Relaxed surfaces of GdTi4C2O4 (Cmc21)

Miller indices refer to the conventional cell with roughly a = 3.0 Å, b = 10.1 Å, c = 15.2 Å. A slab's termination, or an adsorbate's site, needn't be the most stable one. Unless it was free, the lattice is the bulk crystal's, which may come from another functional.

A (001) slab (4 C, 2 Gd, 8 O and 8 Ti atoms, net moment 13.5 μB), relaxed in r2SCAN with the first 8 atoms held:
22
Lattice="3.0628 0 0 1.5314 5.0019 0 0 0 29.412" pbc="T T F"
Ti 1.531 1.012 12.044
O 1.531 4.631 12.634
Gd 3.063 3.339 13.892
O 1.531 1.666 14.057
O 1.531 4.522 15.355
Ti 1.531 0.839 15.918
O 3.063 2.225 16.468
Ti 1.531 3.637 17.23
O 3.064 0.225 7.747
Ti 3.063 4.243 8.365
O 1.531 2.807 8.853
Ti 3.063 1.366 9.525
C 1.531 0.066 10.158
Ti 1.532 3.667 10.847
C 3.063 2.322 11.5
C 3.063 4.949 17.805
Ti 3.063 1.314 18.473
C 1.532 2.668 19.154
Ti 3.063 4.002 19.713
O 3.063 0.351 20.348
Gd 1.531 1.801 21.364
O 3.063 3.282 21.663

A (130) slab (20 C, 10 Gd, 40 O and 40 Ti atoms, net moment 65.1 μB), relaxed in r2SCAN:
110
Lattice="6.7916 0 0 0 15.3302 0 0 0 26.6643" pbc="T T F"
Gd 0.27 3.672 7.722
O 2.462 3.875 7.662
O 4.957 2.414 8.027
O 5.033 5.203 8.154
C 0.922 1.371 8.388
Ti 2.9 1.947 8.365
Ti 3.052 5.65 8.431
O 1.013 6.253 8.505
Ti 5.627 0.753 8.78
C 3.697 7.586 8.811
C 3.584 15.324 8.788
Ti 5.684 6.955 8.861
Ti 1.558 14.825 9.138
Ti 1.646 8.19 9.172
C 6.408 8.888 9.153
O 6.274 14.139 9.262
Ti 4.393 9.5 9.511
Ti 4.202 13.494 9.543
O 2.373 10.014 9.574
O 2.227 12.921 9.597
Gd 0.536 11.291 9.71
O 4.986 11.559 9.72
O 0.385 3.894 9.908
Gd 4.931 3.728 10
O 2.882 2.508 10.225
O 3.007 5.166 10.329
Ti 0.85 1.929 10.496
Ti 0.994 5.749 10.538
C 5.61 1.384 10.673
O 5.71 6.288 10.73
Ti 3.589 0.689 10.938
Ti 3.672 7.046 10.948
C 1.557 0.03 11.082
C 1.644 7.652 11.103
Ti 6.413 8.354 11.322
Ti 6.372 14.762 11.319
C 4.392 9.043 11.451
O 4.287 13.992 11.482
Ti 2.21 13.428 11.599
Ti 2.357 9.546 11.709
O 0.343 10.196 11.782
O 0.228 12.879 11.842
Gd 5.16 11.424 12.077
O 2.878 11.576 12.106
Gd 2.842 3.756 12.312
O 5.112 3.91 12.263
O 0.833 2.529 12.529
O 0.909 5.195 12.595
Ti 5.58 1.918 12.703
Ti 5.724 5.794 12.767
C 3.553 1.394 12.928
O 3.654 6.288 12.974
Ti 1.534 0.702 13.129
Ti 1.596 7.086 13.101
C 6.281 0.021 13.329
C 6.383 7.686 13.335
Ti 4.338 8.367 13.535
Ti 4.276 14.751 13.564
C 2.319 9.06 13.737
O 2.218 13.953 13.69
Ti 0.148 13.459 13.898
Ti 0.292 9.583 13.961
O 5.039 10.194 14.135
O 4.963 12.86 14.069
Gd 3.03 11.421 14.352
O 0.76 11.575 14.402
Gd 0.712 3.759 14.587
O 2.994 3.91 14.559
O 5.644 5.214 14.822
O 5.529 2.531 14.882
Ti 3.515 1.88 14.955
Ti 3.662 5.763 15.066
C 1.48 1.378 15.213
O 1.585 6.327 15.183
Ti 6.25 0.689 15.343
Ti 6.292 7.097 15.345
C 4.315 7.695 15.582
C 4.228 15.317 15.561
Ti 2.283 8.354 15.727
Ti 2.2 14.711 15.717
O 0.162 13.953 15.934
C 0.262 9.049 15.991
Ti 4.878 13.414 16.126
Ti 5.022 9.594 16.168
O 2.865 12.831 16.336
O 2.99 10.173 16.44
Gd 0.941 11.393 16.664
O 5.487 11.559 16.756
O 0.886 3.894 16.944
Gd 5.336 3.625 16.955
O 3.499 2.349 17.09
O 3.645 5.256 17.067
Ti 1.67 5.829 17.121
Ti 1.479 1.835 17.153
O 6.39 6.474 17.402
Ti 4.226 0.525 17.492
C 6.255 1.223 17.511
Ti 4.313 7.16 17.526
Ti 0.188 14.62 17.803
C 2.288 7.659 17.876
Ti 0.245 8.418 17.884
C 2.175 15.251 17.853
Ti 2.82 13.315 18.233
O 4.859 13.918 18.16
C 4.95 9.036 18.277
Ti 2.972 9.612 18.299
O 0.839 12.868 18.51
O 0.915 10.079 18.637
Gd 5.602 11.337 18.943
O 3.41 11.54 19.002
